Relaxed structures from a DFT study of an N vacancy near the interface of Al2O3 on Al0.25Ga0.75N(0001)

They can include metastable forms and reference structures, such as a clean host or a free molecule. Learned potentials proposed many of the starting structures, and made any amorphous part.

A reaction's end (Al71Ga56H5N74O79, charge +2), relaxed in r2SCAN:
285
Lattice="11.4785 0 0 -0.4415 11.47 0 -0.3357 -0.4538 23.5157" pbc="T T T"
N 3.487 0.886 0.027
N 5.574 3.176 0.049
N 2.526 3.999 0.131
N 10.942 4.795 0.119
N 7.837 5.495 0.07
N 0.799 10.09 0.07
N 0.352 1.683 0.205
N 8.717 2.399 0.153
N 4.708 6.29 0.207
N 6.916 8.592 0.191
N 6.531 0.164 0.325
N 1.729 7.079 0.28
N 10.034 7.844 0.335
N 3.942 9.327 0.262
N 9.11 10.921 0.337
Al 5.17 1.458 0.728
Ga 2.177 2.178 0.722
Ga 10.468 3.007 0.744
Ga 7.346 3.719 0.681
Ga 4.32 4.464 0.762
Ga 1.212 5.254 0.8
Ga 9.563 6 0.808
Ga 6.535 6.763 0.778
Al 3.48 7.57 0.842
Ga 0.349 8.35 0.848
Ga 2.561 10.622 0.76
Ga 10.951 11.338 0.802
Al 8.28 0.72 0.878
Ga 8.661 9.092 0.9
Al 5.661 9.834 0.857
N 5.165 1.391 2.688
N 2.146 2.167 2.714
N 10.507 2.969 2.706
N 7.395 3.725 2.69
N 4.31 4.491 2.73
N 6.517 6.796 2.741
N 3.39 7.555 2.736
N 2.546 10.666 2.736
N 8.236 0.682 2.763
N 1.23 5.303 2.76
N 9.605 6.011 2.768
N 0.386 8.303 2.796
N 8.718 9.089 2.822
N 5.655 9.888 2.75
N 10.941 11.369 2.753
Al 6.502 0.177 3.327
Al 3.437 0.929 3.329
Ga 0.35 1.696 3.335
Ga 8.728 2.474 3.346
Ga 5.637 3.199 3.301
Ga 2.541 3.982 3.323
Ga 4.748 6.283 3.343
Ga 3.867 9.355 3.331
Ga 10.942 4.744 3.371
Ga 7.826 5.501 3.35
Al 1.674 7.042 3.368
Ga 10.061 7.803 3.373
Ga 6.947 8.575 3.398
Ga 0.795 10.109 3.381
Ga 9.156 10.889 3.383
N 6.526 0.167 5.239
N 3.402 0.892 5.29
N 0.298 1.716 5.311
N 8.778 2.471 5.32
N 5.648 3.223 5.275
N 2.54 3.985 5.293
N 10.923 4.699 5.344
N 7.808 5.542 5.314
N 4.793 6.311 5.313
N 1.66 7.032 5.276
N 10.027 7.833 5.334
N 3.84 9.374 5.298
N 0.813 10.118 5.342
N 9.169 10.835 5.349
N 6.984 8.559 5.359
Ga 5.211 1.439 5.838
Ga 11.38 -0.089 5.948
Ga 8.289 0.676 5.917
Ga 2.066 2.216 5.875
Al 10.495 2.956 5.943
Ga 7.421 3.736 5.907
Ga 4.319 4.508 5.874
Ga 1.212 5.256 5.939
Ga 9.602 6.021 5.908
Al 6.53 6.803 5.9
Ga 3.426 7.568 5.902
Ga 0.335 8.316 5.922
Al 8.73 9.081 5.921
Ga 5.632 9.857 5.901
Al 2.539 10.594 5.873
N 5.185 1.455 7.837
N 4.271 4.49 7.829
N 6.535 6.807 7.796
N 8.75 9.095 7.827
N 2.559 10.589 7.824
N -0.057 -0.056 7.924
N 8.279 0.699 7.893
N 2.053 2.232 7.924
N 10.502 2.893 7.868
N 7.443 3.695 7.875
N 1.251 5.216 7.929
N 9.618 6.004 7.859
N 3.43 7.618 7.869
N 0.343 8.309 7.884
N 5.576 9.873 7.865
Ga 3.402 0.933 8.109
Ga 5.638 3.254 8.423
Ga 4.764 6.296 8.396
Ga 6.962 8.614 8.435
Ga 6.504 0.177 8.484
Al 0.324 1.677 8.541
Al 8.749 2.441 8.462
Al 2.579 3.981 8.472
Ga 10.903 4.715 8.499
Ga 7.843 5.524 8.459
Ga 1.674 7.046 8.489
Ga 10.048 7.784 8.493
Al 3.861 9.361 8.459
Ga 0.783 10.081 8.522
Ga 9.19 10.876 8.496
N 4.783 6.263 10.323
N 8.778 2.449 10.356
N 5.607 3.279 10.369
N 2.663 3.98 10.392
N 7.81 5.538 10.414
N 10.038 7.746 10.445
N 6.927 8.71 10.374
N 3.848 9.392 10.367
N 6.409 0.201 10.459
N 0.332 1.667 10.505
N 10.872 4.687 10.478
N 1.689 7.026 10.472
N 0.826 10.021 10.497
N 9.214 10.882 10.452
H 3.337 1.139 10.681
Ga 7.43 3.731 10.921
Ga 1.218 5.208 10.892
Al 4.392 4.566 11
Ga 6.511 6.87 10.965
Ga 3.504 7.529 10.967
Ga 8.738 9.102 11.012
Al 5.588 9.897 11.014
Ga 8.292 0.674 11.078
Ga 5.288 1.58 11.12
Ga 2.022 2.329 11.133
Al 10.454 2.929 11.06
Ga 0.291 8.2 11.149
Ga -0.071 -0.194 11.217
Ga 9.532 6 11.187
Al 2.476 10.245 11.245
H 8.217 0.628 12.606
O 7.314 3.332 12.739
O 1.179 4.995 12.715
O 6.599 7.361 12.724
O 5.313 9.931 12.742
O 4.71 2.022 12.842
O 4.744 4.767 12.755
O 3.872 7.496 12.769
O 9.078 8.95 12.824
O 10.394 2.975 12.875
O 2.597 10.784 12.887
O 1.862 2.435 13.008
O 8.999 6.098 13.01
O 0.246 7.865 13.042
O -0.228 10.717 12.996
Al 8.159 7.642 13.571
Al 5.687 3.399 13.661
Al 0.466 3.619 13.711
Al 5.331 8.313 13.718
Al 8.742 2.85 13.769
Al 4 6.052 13.805
Al 0.852 6.372 13.801
Al 4.161 10.767 13.879
Al 3.296 2.173 14.026
Al 10.57 9.168 13.982
Al 1.116 11.155 14.228
O 8.693 1.269 14.608
O -0.353 5.303 14.569
O 2.424 6.169 14.649
O 5.559 0.434 14.83
O 4.161 3.526 14.848
Al 9.342 5.698 14.811
O 6.974 8.573 14.757
O 5.114 6.792 14.912
O 4.244 9.321 14.88
O 3.115 0.644 14.959
O 9.633 7.598 14.976
O 0.438 0.803 15.082
O 6.711 2.919 15.085
O 9.032 3.95 15.06
O 0.745 9.63 15.12
O 9.476 10.195 15.122
Al 10.162 0.449 15.281
O 0.89 3.35 15.415
Al 7.066 1.092 15.462
O 7.529 5.857 15.509
Al 8.005 9.553 15.863
Al 6.522 7.24 16.024
Al 7.504 4.15 16.197
Al -0.103 4.75 16.347
Al 4.545 0.762 16.391
Al 2.37 6.367 16.424
O 7.278 11.025 16.43
Al 0.551 1.939 16.58
Al 4.349 3.87 16.603
Al 4.04 9.041 16.58
O 2.529 8.111 16.73
O 10.3 1.306 16.787
O 9.757 5.69 16.798
O 0.73 6.196 16.809
Al 0.993 9.103 16.784
Al 9.665 7.472 16.922
O 7.998 8.16 16.971
O 6.17 1.36 17.058
O 3.809 2.265 17.121
O 5.931 4.433 17.226
O 5.32 7.95 17.227
O 3.256 5.115 17.286
O 10.802 8.795 17.301
O 3.967 10.673 17.31
O -0.194 3.424 17.56
O 8.492 3.718 17.674
Al 7.169 0.303 17.964
O 1.52 1.324 17.996
Al 9.608 2.399 17.974
O 1.569 9.807 18.363
Al 9.077 5.258 18.571
O 8.49 1.125 18.675
Al 3.259 2.234 18.812
O 9.725 7.107 18.851
Al 5.068 7.584 18.953
Al 10.279 9.229 18.978
Al 1.526 -0.083 19.108
Al 5.885 4.55 19.061
O 5.903 10.713 19.105
O 2.103 3.595 19.212
O 8.678 10.027 19.205
Al 4.089 10.574 19.24
O -0.631 10.935 19.184
Al 2.919 5.224 19.256
O 4.641 5.92 19.302
O 1.674 6.563 19.34
O 3.742 8.735 19.261
Al 0.28 3.374 19.353
O 3.398 0.528 19.477
O 10.566 2.07 19.489
O 4.781 3.19 19.517
O 10.641 4.848 19.501
Al 1.943 8.367 19.529
Al 9.852 0.402 19.579
O 7.522 5.131 19.576
Al -0.188 6.581 19.706
Al 7.109 9.605 19.733
O 6.498 8.012 19.809
O 0.112 8.433 19.953
O 1.581 -0.347 21.026
O 6.702 1.985 21.22
O 0.541 3.533 21.228
O 3.031 5.044 21.179
O 3.979 10.529 21.202
O 9.293 0.528 21.301
O 2.042 8.58 21.349
O 3.399 2.206 21.435
Al 5.216 2.847 21.41
O 5.782 4.672 21.416
O 8.923 3.765 21.473
Al 7.581 5.046 21.513
O 10.811 6.291 21.466
O 7.23 9.675 21.504
Al 3.176 0.378 21.557
O 8.012 6.84 21.61
O 4.816 7.557 21.599
O 10.016 9.197 21.627
Al 0.468 9.516 21.632
Al 10.581 4.466 21.717
Al 8.322 2.035 21.768
Al 2.232 3.557 21.761
Al 6.619 7.99 21.757
Al 4.461 5.811 21.853
Al 3.663 8.918 21.91
Al 9.619 7.46 22.022
Al 8.742 10.395 22.033
H 0.013 1.207 22.698
H 6.223 -0.306 22.814
H 1.359 6.648 22.775

A reaction's end (Al71Ga56H5N74O79, charge +2), relaxed in r2SCAN:
285
Lattice="11.4785 0 0 -0.4415 11.47 0 -0.3357 -0.4538 23.5157" pbc="T T T"
N 3.489 0.89 0.022
N 5.577 3.182 0.043
N 2.528 4.005 0.126
N 10.944 4.799 0.123
N 7.84 5.499 0.07
N 0.801 10.094 0.069
N 0.353 1.687 0.202
N 8.72 2.403 0.152
N 4.709 6.294 0.207
N 6.918 8.596 0.19
N 6.534 0.168 0.318
N 1.73 7.085 0.284
N 10.038 7.848 0.336
N 3.944 9.331 0.26
N 9.113 10.925 0.338
Al 5.174 1.463 0.722
Ga 2.179 2.185 0.717
Ga 10.47 3.011 0.746
Ga 7.348 3.724 0.682
Ga 4.321 4.469 0.763
Ga 1.216 5.258 0.803
Ga 9.565 6.004 0.81
Ga 6.537 6.767 0.779
Al 3.482 7.575 0.844
Ga 2.563 10.627 0.758
Ga 10.955 11.343 0.804
Al 8.28 0.725 0.876
Ga 0.351 8.356 0.853
Ga 8.662 9.096 0.9
Al 5.663 9.84 0.856
N 5.169 1.399 2.675
N 2.148 2.177 2.702
N 10.508 2.978 2.707
N 7.396 3.733 2.689
N 4.31 4.497 2.73
N 6.518 6.804 2.741
N 3.392 7.563 2.736
N 5.658 9.897 2.748
N 2.548 10.674 2.73
N 8.236 0.691 2.76
N 1.233 5.31 2.763
N 9.606 6.02 2.771
N 0.389 8.312 2.802
N 8.719 9.096 2.821
N 10.944 11.378 2.756
Al 6.501 0.188 3.326
Al 3.44 0.941 3.318
Ga 0.358 1.709 3.335
Ga 8.729 2.482 3.345
Ga 5.637 3.204 3.302
Ga 2.543 3.986 3.328
Ga 4.749 6.29 3.343
Ga 3.869 9.365 3.331
Ga 10.944 4.753 3.372
Ga 7.827 5.508 3.351
Al 1.678 7.049 3.368
Ga 10.062 7.812 3.373
Ga 6.948 8.583 3.398
Ga 0.803 10.121 3.386
Ga 9.155 10.898 3.378
N 6.522 0.181 5.236
N 3.406 0.911 5.253
N 0.307 1.737 5.308
N 8.78 2.482 5.316
N 5.646 3.229 5.272
N 2.54 3.989 5.298
N 10.923 4.715 5.346
N 7.809 5.552 5.316
N 4.793 6.323 5.313
N 1.662 7.042 5.279
N 10.03 7.845 5.339
N 3.843 9.387 5.296
N 9.164 10.846 5.341
N 6.988 8.568 5.359
N 0.823 10.136 5.354
Ga 11.372 -0.063 5.925
Ga 8.283 0.688 5.913
Ga 5.192 1.445 5.851
Ga 2.088 2.208 5.898
Al 10.497 2.97 5.938
Ga 7.417 3.742 5.903
Ga 4.32 4.517 5.871
Ga 1.215 5.262 5.938
Ga 9.6 6.032 5.91
Al 6.529 6.814 5.9
Ga 3.428 7.584 5.9
Ga 0.339 8.327 5.909
Al 8.73 9.095 5.92
Ga 5.636 9.871 5.899
Al 2.562 10.636 5.875
N 5.185 1.466 7.827
N 4.27 4.505 7.822
N 6.533 6.817 7.798
N 8.755 9.109 7.832
N 2.591 10.626 7.807
N -0.072 -0.027 7.895
N 8.281 0.71 7.888
N 2.058 2.239 7.927
N 10.497 2.918 7.863
N 7.442 3.706 7.869
N 1.248 5.236 7.938
N 9.615 6.023 7.868
N 3.425 7.63 7.873
N 0.345 8.322 7.892
N 5.586 9.88 7.86
Ga 3.426 0.96 8.33
Ga 5.635 3.26 8.421
Ga 4.761 6.305 8.397
Ga 6.964 8.624 8.434
Al 3.869 9.376 8.448
Ga 0.797 10.112 8.389
Ga 6.503 0.192 8.489
Al 0.318 1.707 8.528
Al 8.745 2.453 8.457
Al 2.58 3.99 8.465
Ga 10.9 4.731 8.499
Ga 7.835 5.527 8.456
Ga 1.676 7.06 8.489
Ga 10.047 7.801 8.486
Ga 9.189 10.895 8.494
H 1.654 -0.054 10.083
N 8.777 2.458 10.348
N 4.772 6.274 10.324
N 5.582 3.259 10.359
N 2.667 3.996 10.382
N 7.781 5.518 10.413
N 6.939 8.706 10.377
N 3.876 9.382 10.361
N 0.973 10.446 10.352
N 6.393 0.218 10.452
N 0.332 1.7 10.501
N 10.867 4.708 10.486
N 1.687 7.044 10.496
N 10.022 7.751 10.456
N 9.196 10.891 10.456
Ga 7.385 3.688 10.916
Ga 1.233 5.164 10.904
Ga 5.004 1.522 10.99
Al 4.401 4.564 10.988
Ga 6.503 6.869 10.965
Ga 3.518 7.552 10.99
Ga 8.723 9.123 11.033
Al 5.612 9.914 11.005
Ga 8.23 0.701 11.07
Ga 2.128 2.261 11.089
Al 10.454 2.939 11.054
Ga 9.479 5.952 11.194
Al 2.612 10.38 11.226
Ga -0.147 -0.132 11.261
Ga 0.205 7.897 11.287
H 8.254 0.632 12.602
O 7.325 3.332 12.741
O 4.765 4.753 12.742
O 1.184 4.977 12.729
O 6.607 7.354 12.725
O 5.323 9.918 12.736
O 4.698 1.999 12.837
O 3.882 7.478 12.786
O 9.097 8.927 12.833
O 10.394 2.955 12.87
O 2.608 10.745 12.917
O 1.865 2.412 12.986
O 9.003 6.089 13.018
O -0.203 10.649 12.96
O 0.257 7.8 13.123
Al 5.687 3.357 13.631
Al 8.161 7.629 13.582
Al 0.484 3.56 13.693
Al 5.338 8.301 13.722
Al 8.741 2.837 13.762
Al 4.034 6.021 13.806
Al 0.879 6.302 13.879
Al 4.186 10.757 13.88
Al 3.298 2.165 14.014
Al 10.562 9.151 14.025
Al 1.128 11.138 14.223
O 8.686 1.26 14.615
O -0.367 5.254 14.572
O 2.468 6.128 14.663
O 5.555 0.427 14.841
O 4.156 3.526 14.84
Al 9.342 5.678 14.823
O 6.982 8.565 14.761
O 5.131 6.78 14.918
O 4.265 9.313 14.886
O 3.101 0.646 14.971
O 0.421 0.786 15.044
O 9.64 7.588 14.984
O 6.697 2.907 15.083
O 9.019 3.932 15.061
O 0.732 9.618 15.121
O 9.469 10.19 15.129
Al 10.151 0.444 15.285
O 0.907 3.326 15.406
Al 7.059 1.092 15.467
O 7.541 5.852 15.518
Al 7.998 9.549 15.875
Al 6.529 7.231 16.032
Al 7.497 4.135 16.192
Al -0.092 4.734 16.342
Al 4.536 0.76 16.393
Al 2.398 6.363 16.43
O 7.275 11.022 16.436
Al 0.564 1.922 16.567
Al 4.351 3.862 16.593
Al 4.052 9.04 16.584
O 0.74 6.207 16.737
O 2.541 8.109 16.724
O 10.314 1.299 16.786
O 9.77 5.68 16.802
Al 0.996 9.087 16.785
Al 9.667 7.462 16.928
O 8.001 8.153 16.977
O 6.166 1.358 17.064
O 3.811 2.264 17.125
O 5.931 4.43 17.223
O 5.326 7.945 17.232
O 3.259 5.103 17.298
O 10.805 8.786 17.303
O 3.968 10.67 17.314
O -0.179 3.417 17.555
O 8.495 3.709 17.67
Al 7.168 0.304 17.969
O 1.524 1.304 17.978
Al 9.616 2.394 17.969
O 1.57 9.796 18.361
Al 9.079 5.248 18.568
O 8.497 1.121 18.67
Al 3.273 2.234 18.819
O 9.726 7.102 18.851
Al 5.072 7.582 18.959
Al 10.282 9.225 18.98
Al 1.53 -0.09 19.102
Al 5.888 4.549 19.058
O 5.905 10.712 19.11
O 2.106 3.585 19.217
O 8.681 10.024 19.202
Al 4.092 10.571 19.243
O -0.627 10.93 19.184
Al 2.924 5.217 19.256
O 4.644 5.919 19.302
O 1.67 6.557 19.319
O 3.743 8.731 19.261
Al 0.283 3.372 19.353
O 3.401 0.526 19.476
O 10.572 2.066 19.485
O 4.786 3.19 19.52
O 10.646 4.846 19.493
Al 1.944 8.361 19.529
Al 9.856 0.399 19.578
O 7.525 5.128 19.573
Al -0.191 6.577 19.711
Al 7.114 9.605 19.735
O 6.503 8.011 19.811
O 0.113 8.426 19.954
O 1.585 -0.351 21.022
O 6.706 1.986 21.218
O 0.542 3.534 21.229
O 3.032 5.048 21.175
O 3.979 10.527 21.201
O 9.296 0.529 21.299
O 2.044 8.573 21.348
O 3.401 2.207 21.431
Al 5.221 2.849 21.417
O 5.785 4.675 21.417
O 8.927 3.767 21.472
Al 7.584 5.047 21.513
O 10.809 6.287 21.467
O 7.235 9.676 21.505
Al 3.178 0.378 21.555
O 8.015 6.842 21.609
O 4.819 7.558 21.596
O 10.019 9.197 21.626
Al 0.471 9.515 21.633
Al 10.583 4.464 21.726
Al 8.325 2.037 21.768
Al 2.234 3.559 21.758
Al 6.622 7.992 21.759
Al 4.463 5.812 21.853
Al 3.664 8.917 21.91
Al 9.622 7.461 22.024
Al 8.746 10.397 22.035
H 0.009 1.21 22.695
H 6.227 -0.304 22.807
H 1.359 6.654 22.778

A reaction's end (Al71Ga56H5N74O79, charge +2), relaxed in HSE06:
285
Lattice="11.4785 0 0 -0.4415 11.47 0 -0.3357 -0.4538 23.5157" pbc="T T T"
N 3.486 0.887 0.029
N 5.572 3.178 0.057
N 2.525 3.998 0.13
N 10.943 4.795 0.124
N 7.835 5.495 0.077
N 0.799 10.091 0.076
N 0.353 1.683 0.215
N 8.718 2.399 0.162
N 4.706 6.291 0.213
N 6.914 8.593 0.195
N 6.529 0.164 0.333
N 1.728 7.081 0.288
N 10.033 7.845 0.337
N 3.939 9.329 0.263
N 9.11 10.922 0.338
Al 5.168 1.459 0.732
Ga 2.178 2.18 0.727
Ga 7.344 3.719 0.685
Ga 10.469 3.007 0.75
Ga 4.316 4.465 0.765
Ga 1.214 5.255 0.802
Ga 9.563 6 0.808
Ga 6.533 6.764 0.78
Al 3.479 7.572 0.848
Ga 2.561 10.624 0.763
Ga 10.95 11.339 0.807
Al 8.278 0.72 0.883
Ga 0.349 8.351 0.852
Ga 8.659 9.094 0.901
Al 5.659 9.835 0.861
N 5.163 1.393 2.692
N 2.146 2.168 2.718
N 10.506 2.97 2.711
N 7.394 3.726 2.694
N 4.309 4.492 2.733
N 6.516 6.798 2.743
N 3.391 7.557 2.741
N 2.545 10.668 2.739
N 8.237 0.682 2.767
N 1.23 5.303 2.763
N 9.605 6.012 2.77
N 0.385 8.305 2.8
N 8.717 9.09 2.823
N 5.653 9.887 2.754
N 10.94 11.369 2.757
Al 6.502 0.177 3.326
Al 3.435 0.93 3.333
Ga 0.349 1.696 3.338
Ga 8.728 2.475 3.348
Ga 5.636 3.201 3.303
Ga 2.542 3.984 3.327
Ga 4.748 6.284 3.344
Ga 3.865 9.359 3.333
Ga 10.941 4.746 3.373
Ga 7.826 5.503 3.35
Al 1.673 7.043 3.369
Ga 10.059 7.804 3.374
Ga 6.947 8.575 3.399
Ga 0.795 10.111 3.385
Ga 9.156 10.887 3.386
N 6.527 0.169 5.239
N 3.401 0.895 5.295
N 0.297 1.718 5.313
N 8.777 2.472 5.321
N 5.647 3.224 5.276
N 2.54 3.986 5.296
N 10.923 4.702 5.345
N 7.808 5.543 5.315
N 4.792 6.312 5.314
N 1.66 7.034 5.279
N 10.028 7.834 5.336
N 3.84 9.375 5.299
N 0.812 10.12 5.344
N 6.984 8.561 5.36
N 9.17 10.837 5.351
Ga 5.212 1.44 5.837
Ga 8.29 0.677 5.916
Ga 2.063 2.219 5.878
Al 10.494 2.958 5.941
Ga 7.42 3.738 5.907
Ga 4.318 4.509 5.875
Ga 1.212 5.256 5.939
Ga 9.6 6.023 5.909
Al 6.53 6.804 5.9
Ga 3.426 7.571 5.902
Ga 0.335 8.318 5.922
Al 8.73 9.082 5.922
Ga 5.631 9.859 5.9
Al 2.539 10.595 5.873
Ga 11.381 -0.086 5.95
N 5.183 1.456 7.837
N 4.27 4.492 7.829
N 6.534 6.808 7.797
N 8.75 9.098 7.828
N 2.559 10.592 7.824
N -0.056 -0.054 7.925
N 8.279 0.7 7.892
N 2.053 2.233 7.924
N 10.502 2.896 7.866
N 7.44 3.699 7.874
N 1.251 5.219 7.93
N 9.619 6.006 7.859
N 3.43 7.618 7.869
N 0.345 8.311 7.883
N 5.577 9.876 7.863
Ga 3.402 0.935 8.105
Ga 5.636 3.255 8.421
Ga 4.764 6.297 8.396
Ga 6.962 8.616 8.43
Ga 6.503 0.179 8.483
Al 0.322 1.68 8.541
Al 8.749 2.444 8.455
Al 2.578 3.983 8.471
Ga 10.903 4.715 8.497
Ga 7.844 5.526 8.456
Ga 1.674 7.048 8.489
Ga 10.049 7.786 8.491
Al 3.863 9.363 8.454
Ga 0.786 10.083 8.521
Ga 9.191 10.879 8.494
N 8.777 2.457 10.348
N 4.785 6.263 10.323
N 5.607 3.28 10.366
N 2.661 3.98 10.392
N 7.81 5.541 10.412
N 10.041 7.749 10.442
N 6.929 8.712 10.37
N 3.848 9.395 10.363
N 9.218 10.883 10.45
N 6.413 0.203 10.457
N 0.33 1.669 10.505
N 10.872 4.692 10.475
N 1.692 7.027 10.471
N 0.829 10.022 10.497
H 3.321 1.117 10.665
Ga 7.429 3.736 10.917
Ga 1.218 5.211 10.89
Al 4.392 4.566 10.999
Ga 6.513 6.875 10.962
Ga 3.506 7.532 10.961
Ga 8.74 9.104 11.008
Al 5.588 9.898 11.009
Ga 8.299 0.68 11.064
Ga 5.307 1.585 11.123
Ga 2.016 2.334 11.135
Al 10.452 2.935 11.054
Ga 0.294 8.201 11.149
Ga -0.067 -0.193 11.213
Ga 9.531 6.005 11.183
Al 2.481 10.258 11.238
H 8.229 0.659 12.6
O 7.306 3.328 12.732
O 1.168 4.994 12.712
O 6.606 7.372 12.718
O 5.311 9.934 12.737
O 4.71 2.018 12.833
O 4.737 4.761 12.759
O 3.882 7.499 12.761
O 9.086 8.951 12.819
O 10.387 2.978 12.868
O 2.601 10.785 12.882
O 1.866 2.438 13.009
O 8.999 6.105 13.007
O 0.249 7.861 13.041
O -0.22 10.717 12.994
Al 8.166 7.647 13.568
Al 5.683 3.39 13.662
Al 0.455 3.621 13.708
Al 5.337 8.317 13.712
Al 8.731 2.849 13.767
Al 4.008 6.063 13.796
Al 0.851 6.368 13.801
Al 4.158 10.764 13.877
Al 3.301 2.159 14.02
Al 10.575 9.17 13.978
Al 1.113 11.149 14.233
O 8.695 1.267 14.606
O -0.358 5.304 14.564
O 2.431 6.168 14.639
O 5.556 0.435 14.825
Al 9.338 5.702 14.809
O 6.98 8.575 14.752
O 4.169 3.5 14.853
O 5.12 6.8 14.902
O 4.252 9.322 14.879
O 3.116 0.634 14.952
O 9.626 7.6 14.976
O 0.44 0.796 15.091
O 6.72 2.915 15.078
O 9.025 3.955 15.05
O 0.741 9.624 15.122
O 9.483 10.198 15.116
Al 10.164 0.45 15.281
O 0.863 3.346 15.412
Al 7.068 1.086 15.455
O 7.527 5.858 15.521
Al 8.017 9.549 15.852
Al 6.526 7.247 16.017
Al 7.507 4.149 16.195
Al -0.108 4.747 16.342
Al 4.55 0.755 16.389
Al 2.375 6.358 16.415
O 7.287 11.021 16.417
Al 0.546 1.939 16.584
Al 4.353 3.854 16.607
Al 4.041 9.035 16.576
O 2.53 8.105 16.722
O 10.301 1.312 16.783
O 9.759 5.687 16.793
O 0.735 6.191 16.788
Al 0.99 9.087 16.781
Al 9.66 7.466 16.923
O 6.176 1.346 17.048
O 7.998 8.165 16.967
O 3.815 2.252 17.129
O 5.932 4.417 17.229
O 5.32 7.945 17.225
O 3.259 5.106 17.28
O 10.8 8.786 17.304
O 3.968 10.666 17.308
O -0.191 3.426 17.564
O 8.497 3.718 17.671
Al 7.177 0.289 17.952
O 1.516 1.327 18.004
Al 9.61 2.398 17.973
O 1.56 9.798 18.36
Al 9.079 5.251 18.573
O 8.494 1.115 18.665
Al 3.257 2.231 18.818
O 9.723 7.092 18.846
Al 5.065 7.585 18.952
Al 10.286 9.235 18.977
Al 1.528 -0.088 19.107
Al 5.884 4.549 19.061
O 5.906 10.708 19.099
O 2.104 3.593 19.221
O 8.684 10.022 19.219
Al 4.089 10.569 19.236
O -0.631 10.938 19.187
Al 2.92 5.221 19.257
O 4.64 5.92 19.296
O 1.669 6.561 19.338
O 3.736 8.733 19.26
Al 0.278 3.372 19.354
O 3.396 0.522 19.475
O 10.559 2.071 19.489
O 4.778 3.193 19.523
O 10.64 4.844 19.506
Al 1.937 8.365 19.53
Al 9.849 0.403 19.582
O 7.521 5.121 19.579
Al -0.195 6.576 19.707
Al 7.111 9.605 19.739
O 6.488 8.018 19.816
O 0.105 8.428 19.955
O 1.583 -0.352 21.025
O 6.702 2 21.231
O 0.541 3.534 21.229
O 3.034 5.043 21.179
O 3.975 10.526 21.199
O 9.285 0.529 21.302
O 2.038 8.579 21.348
O 3.4 2.202 21.434
Al 5.215 2.853 21.416
O 5.779 4.676 21.423
O 8.923 3.766 21.484
Al 7.579 5.044 21.518
O 10.801 6.289 21.465
O 7.232 9.672 21.508
Al 3.176 0.373 21.556
O 8.007 6.84 21.615
O 4.812 7.556 21.604
O 10.019 9.197 21.636
Al 0.468 9.516 21.637
Al 10.58 4.465 21.72
Al 8.319 2.038 21.779
Al 2.234 3.556 21.758
Al 6.615 7.991 21.762
Al 4.459 5.811 21.859
Al 3.658 8.917 21.909
Al 9.615 7.46 22.025
Al 8.742 10.395 22.033
H 0.012 1.209 22.711
H 6.22 -0.307 22.824
H 1.363 6.652 22.785
